Relaxed surfaces of Ti7NbN8 (Fm-3m)

Miller indices refer to the conventional cell with roughly a = 8.6 Å. A slab's termination, or an adsorbate's site, needn't be the most stable one. Unless it was free, the lattice is the bulk crystal's, which may come from another functional.

A (100) slab with N added as an adsorbate (N17Nb2Ti14), relaxed in RPBE with the first 16 atoms held:
33
Lattice="6.0777 0 0 0 6.0777 0 0 0 21.2577" pbc="T T F"
N 0 0 6.043
N 3.039 0 6.137
N 0 3.039 6.137
N 3.039 3.039 6.154
Ti 1.506 1.506 6.297
Ti 4.572 1.506 6.297
Ti 1.506 4.572 6.297
Ti 4.572 4.572 6.297
Nb 0 0 8.32
Ti 3.039 0 8.32
N 1.542 1.542 8.32
N 4.536 1.542 8.32
Ti 0 3.039 8.32
Ti 3.039 3.039 8.32
N 1.542 4.536 8.32
N 4.536 4.536 8.32
Ti 1.569 1.569 10.446
Ti 4.509 1.569 10.446
N 3.039 3.039 10.432
Ti 1.569 4.509 10.446
Ti 4.509 4.509 10.446
N 0 0 10.54
N 3.039 0 10.491
N 0 3.039 10.491
Ti 0 0 12.486
Ti 3.039 0 12.489
Ti 0 3.039 12.489
N 1.487 1.487 12.61
N 4.591 1.487 12.61
N 1.487 4.591 12.61
N 4.591 4.591 12.61
Nb 3.039 3.039 13.228
N 3.039 3.039 14.93

A (100) slab with N added as an adsorbate (N17Nb2Ti14), relaxed in RPBE with the first 16 atoms held:
33
Lattice="6.0777 0 0 0 6.0777 0 0 0 21.2577" pbc="T T F"
N 1.501 1.501 6.074
N 4.577 1.501 6.074
N 1.501 4.577 6.074
N 4.577 4.577 6.074
Ti 0 0 6.255
Ti 3.039 0 6.276
Ti 0 3.039 6.276
Nb 3.039 3.039 6.263
N 0 0 8.257
N 3.039 0 8.289
Ti 1.519 1.519 8.289
Ti 4.558 1.519 8.289
N 0 3.039 8.289
N 3.039 3.039 8.32
Ti 1.519 4.558 8.289
Ti 4.558 4.558 8.289
Ti 3.023 0 10.415
N 4.526 1.552 10.434
Ti 0.02 3.039 10.407
Ti 3.021 3.039 10.386
N 4.526 4.526 10.434
Nb 6.063 0 10.51
N 1.553 1.536 10.484
N 1.553 4.541 10.484
Ti 4.658 1.464 12.442
Ti 4.658 4.614 12.442
N 6.007 3.039 12.527
N 3.073 0 12.605
Ti 1.52 1.531 12.587
N 3.146 3.039 12.618
Ti 1.52 4.546 12.587
N 0.063 0 12.784
N 2.29 3.039 13.735

A (100) slab with H added as an adsorbate (HN16Nb2Ti14), relaxed in RPBE with the first 16 atoms held:
33
Lattice="6.0777 0 0 0 6.0777 0 0 0 21.2577" pbc="T T F"
N 0 0 6.043
N 3.039 0 6.137
N 0 3.039 6.137
N 3.039 3.039 6.154
Ti 1.506 1.506 6.297
Ti 4.572 1.506 6.297
Ti 1.506 4.572 6.297
Ti 4.572 4.572 6.297
Nb 0 0 8.32
Ti 3.039 0 8.32
N 1.542 1.542 8.32
N 4.536 1.542 8.32
Ti 0 3.039 8.32
Ti 3.039 3.039 8.32
N 1.542 4.536 8.32
N 4.536 4.536 8.32
N 3.039 3.039 10.417
N 0 0 10.527
N 3.039 0 10.499
Ti 1.56 1.56 10.488
Ti 4.518 1.56 10.488
N 0 3.039 10.499
Ti 1.56 4.518 10.488
Ti 4.518 4.518 10.488
Ti 0 0 12.495
Ti 3.039 0 12.517
Ti 0 3.039 12.517
N 1.492 1.492 12.668
N 4.585 1.492 12.668
Nb 3.039 3.039 12.699
N 1.492 4.585 12.668
N 4.585 4.585 12.668
H 3.039 3.039 14.524

A (100) slab with H added as an adsorbate (HN16Nb2Ti14), relaxed in RPBE with the first 16 atoms held:
33
Lattice="6.0777 0 0 0 6.0777 0 0 0 21.2577" pbc="T T F"
N 0 0 6.043
N 3.039 0 6.137
N 0 3.039 6.137
N 3.039 3.039 6.154
Ti 1.506 1.506 6.297
Ti 4.572 1.506 6.297
Ti 1.506 4.572 6.297
Ti 4.572 4.572 6.297
Nb 0 0 8.32
Ti 3.039 0 8.32
N 1.542 1.542 8.32
N 4.536 1.542 8.32
Ti 0 3.039 8.32
Ti 3.039 3.039 8.32
N 1.542 4.536 8.32
N 4.536 4.536 8.32
N 3.039 3.039 10.442
N 0 0 10.537
N 3.039 0 10.497
Ti 1.506 1.563 10.49
Ti 4.572 1.563 10.49
N 0 3.039 10.483
Ti 1.506 4.515 10.49
Ti 4.572 4.515 10.49
Ti 0 0.001 12.534
Ti 3.039 0 12.484
Nb 3.039 3.038 12.523
N 1.513 1.488 12.666
N 4.565 1.488 12.666
Ti 0 3.04 12.733
N 1.513 4.59 12.665
N 4.565 4.59 12.665
H 0 3.041 14.498

A (100) slab with S added as an adsorbate (N16Nb2STi14), relaxed in RPBE with the first 16 atoms held:
33
Lattice="6.0777 0 0 0 6.0777 0 0 0 21.2577" pbc="T T F"
N 0 0 6.043
N 3.039 0 6.137
N 0 3.039 6.137
N 3.039 3.039 6.154
Ti 1.506 1.506 6.297
Ti 4.572 1.506 6.297
Ti 1.506 4.572 6.297
Ti 4.572 4.572 6.297
Nb 0 0 8.32
Ti 3.039 0 8.32
N 1.542 1.542 8.32
N 4.536 1.542 8.32
Ti 0 3.039 8.32
Ti 3.039 3.039 8.32
N 1.542 4.536 8.32
N 4.536 4.536 8.32
Ti 1.563 1.564 10.441
Ti 4.514 1.564 10.441
Ti 1.563 4.514 10.441
Ti 4.514 4.514 10.441
N 0 0 10.54
N 3.039 0 10.481
N 0 3.039 10.481
N 3.039 3.039 10.481
Ti 0 0 12.472
Ti 3.039 0 12.482
Ti 0 3.039 12.482
N 1.507 1.507 12.613
N 4.57 1.507 12.614
N 1.507 4.57 12.613
N 4.57 4.57 12.614
Nb 3.039 3.039 13.102
S 3.038 3.039 15.291
